Relaxed structures: Sb(0001) on ZrO2(100) (polar orthorhombic hafnia structure)

The metal film is strained to fit the substrate, and the learned potential PET-MAD placed it. DFT then relaxed the substrate's upper half and the film's two nearest planes, with the rest of the film rigid.

The substrate's slab alone (80 O and 40 Zr atoms), relaxed in r2SCAN+rVV10:
120
Lattice="-10.1227 5.0843 0 -5.0613 -10.1686 0 0 0 32.8493" pbc="T T F"
O -5.031 -8.882 5.5
O -10.093 -3.797 5.5
O -5.031 -3.797 5.5
O -10.093 1.287 5.5
O -5.031 1.287 5.5
O -12.684 -6.166 5.714
O -7.622 -6.166 5.714
O -12.684 -1.082 5.714
O -7.622 -1.082 5.714
O -2.561 -1.082 5.714
Zr -8.908 -7.605 6.45
Zr -3.847 -7.605 6.45
Zr -8.908 -2.521 6.45
Zr -3.847 -2.521 6.45
Zr -8.908 2.564 6.45
Zr -11.346 -4.986 6.616
Zr -6.284 -4.986 6.616
Zr -11.346 0.098 6.616
Zr -6.284 0.098 6.616
Zr -1.223 0.098 6.616
O -7.37 -8.507 7.29
O -12.431 -3.423 7.29
O -7.37 -3.423 7.29
O -2.308 -3.423 7.29
O -7.37 1.661 7.29
O -10.01 -6.312 7.591
O -4.948 -6.312 7.591
O -10.01 -1.228 7.591
O -4.948 -1.228 7.591
O -10.01 3.856 7.591
O -4.946 -8.846 8.09
O -10.007 -3.762 8.09
O -4.946 -3.762 8.09
O -10.007 1.322 8.09
O -4.946 1.322 8.09
O -12.39 -5.869 8.458
O -7.329 -5.869 8.458
O -12.39 -0.784 8.458
O -7.329 -0.784 8.458
O -2.267 -0.785 8.458
Zr -6.279 -7.587 9.055
Zr -11.341 -2.502 9.055
Zr -6.279 -2.502 9.055
Zr -11.341 2.582 9.055
Zr -6.279 2.582 9.055
Zr -14.02 -5.05 9.337
Zr -8.959 -5.05 9.337
Zr -3.897 -5.05 9.337
Zr -8.959 0.035 9.337
Zr -3.898 0.035 9.337
O -7.946 -8.337 9.902
O -13.007 -3.253 9.902
O -7.946 -3.253 9.902
O -2.885 -3.253 9.902
O -7.946 1.831 9.902
O -10.316 -6.355 10.425
O -5.254 -6.355 10.425
O -10.316 -1.271 10.425
O -5.254 -1.271 10.425
O -10.316 3.813 10.425
O -5.255 -8.897 10.615
O -10.316 -3.813 10.615
O -5.255 -3.813 10.615
O -10.316 1.271 10.615
O -5.254 1.271 10.615
O -12.991 -5.832 11.105
O -7.93 -5.832 11.105
O -12.991 -0.747 11.105
O -7.93 -0.747 11.105
O -2.869 -0.747 11.105
Zr -8.958 -7.598 11.699
Zr -3.896 -7.598 11.699
Zr -8.958 -2.513 11.699
Zr -3.897 -2.513 11.699
Zr -8.958 2.571 11.699
Zr -11.344 -5.056 11.976
Zr -6.282 -5.056 11.976
Zr -11.344 0.028 11.976
Zr -6.282 0.028 11.976
Zr -1.221 0.028 11.976
O -7.338 -8.435 12.58
O -12.4 -3.351 12.58
O -7.338 -3.351 12.58
O -2.277 -3.351 12.58
O -7.338 1.733 12.58
O -10.007 -6.307 12.944
O -4.945 -6.307 12.944
O -10.007 -1.223 12.944
O -4.945 -1.223 12.944
O -10.007 3.861 12.944
O -4.953 -8.86 13.447
O -10.014 -3.776 13.447
O -4.953 -3.776 13.447
O -10.014 1.308 13.447
O -4.953 1.308 13.447
O -12.438 -5.983 13.733
O -7.377 -5.983 13.733
O -12.438 -0.899 13.733
O -7.377 -0.899 13.733
O -2.315 -0.899 13.733
Zr -6.286 -7.538 14.419
Zr -11.348 -2.454 14.419
Zr -6.286 -2.454 14.419
Zr -1.225 -2.454 14.419
Zr -6.286 2.631 14.419
Zr -13.97 -5.071 14.58
Zr -8.909 -5.071 14.58
Zr -3.847 -5.071 14.58
Zr -8.909 0.013 14.58
Zr -3.847 0.013 14.58
O -7.62 -8.721 15.32
O -12.682 -3.637 15.32
O -7.62 -3.637 15.32
O -2.559 -3.637 15.32
O -7.62 1.448 15.32
O -10.095 -6.345 15.531
O -5.034 -6.345 15.531
O -10.095 -1.261 15.531
O -5.034 -1.261 15.531
O -10.095 3.823 15.531

The strained film alone (48 Sb atoms), relaxed in r2SCAN+rVV10:
48
Lattice="-10.1227 5.0843 0 -5.0613 -10.1686 0 0 0 32.8493" pbc="T T F"
Sb -5.723 -9.081 17.027
Sb -6.988 -5.267 17.027
Sb -11.416 -4.632 17.027
Sb -3.825 -2.09 17.027
Sb -8.253 -1.454 17.027
Sb -12.682 -0.819 17.027
Sb -5.09 1.724 17.027
Sb -9.518 2.359 17.027
Sb -5.058 -6.742 18.532
Sb -9.486 -6.106 18.532
Sb -13.915 -5.471 18.532
Sb -1.894 -3.564 18.532
Sb -6.323 -2.929 18.532
Sb -10.752 -2.293 18.532
Sb -3.16 0.249 18.532
Sb -7.588 0.885 18.532
Sb -7.242 -7.475 20.922
Sb -11.671 -6.84 20.922
Sb -4.079 -4.298 20.922
Sb -8.508 -3.662 20.922
Sb -12.936 -3.026 20.922
Sb -0.916 -1.12 20.922
Sb -5.344 -0.484 20.922
Sb -9.773 0.151 20.922
Sb -5.344 -8.958 22.433
Sb -6.61 -5.145 22.433
Sb -11.038 -4.509 22.433
Sb -3.446 -1.967 22.433
Sb -7.875 -1.332 22.433
Sb -12.304 -0.696 22.433
Sb -4.712 1.846 22.433
Sb -9.14 2.482 22.433
Sb -4.712 -6.628 24.704
Sb -9.14 -5.992 24.704
Sb -13.569 -5.357 24.704
Sb -5.977 -2.815 24.704
Sb -10.406 -2.179 24.704
Sb -2.814 0.363 24.704
Sb -7.242 0.999 24.704
Sb -11.671 1.634 24.704
Sb -7.242 -7.475 26.214
Sb -11.671 -6.84 26.214
Sb -4.079 -4.298 26.214
Sb -8.508 -3.662 26.214
Sb -12.936 -3.026 26.214
Sb -0.916 -1.12 26.214
Sb -5.344 -0.484 26.214
Sb -9.773 0.151 26.214
